Relaxed crystal structures

BaTiB2O6 (Cm), relaxed in r2SCAN:
{"group": "Cm", "cell": {"a": 9.771, "b": 6.912, "c": 3.944, "beta": 103.05}, "sites": [["Ba", "2a", 0.607, 0, 0.5], ["Ti", "2a", -0.0085, 0, 0.9807], ["B", "4b", 0.2755, 0.1766, 0.9768], ["O", "4b", 0.1423, 0.2123, 0.0079], ["O", "4b", 0.3469, 0.3049, 0.8249], ["O", "2a", 0.3435, 0, 1.0794], ["O", "2a", -0.0035, 0, 0.4161]]}
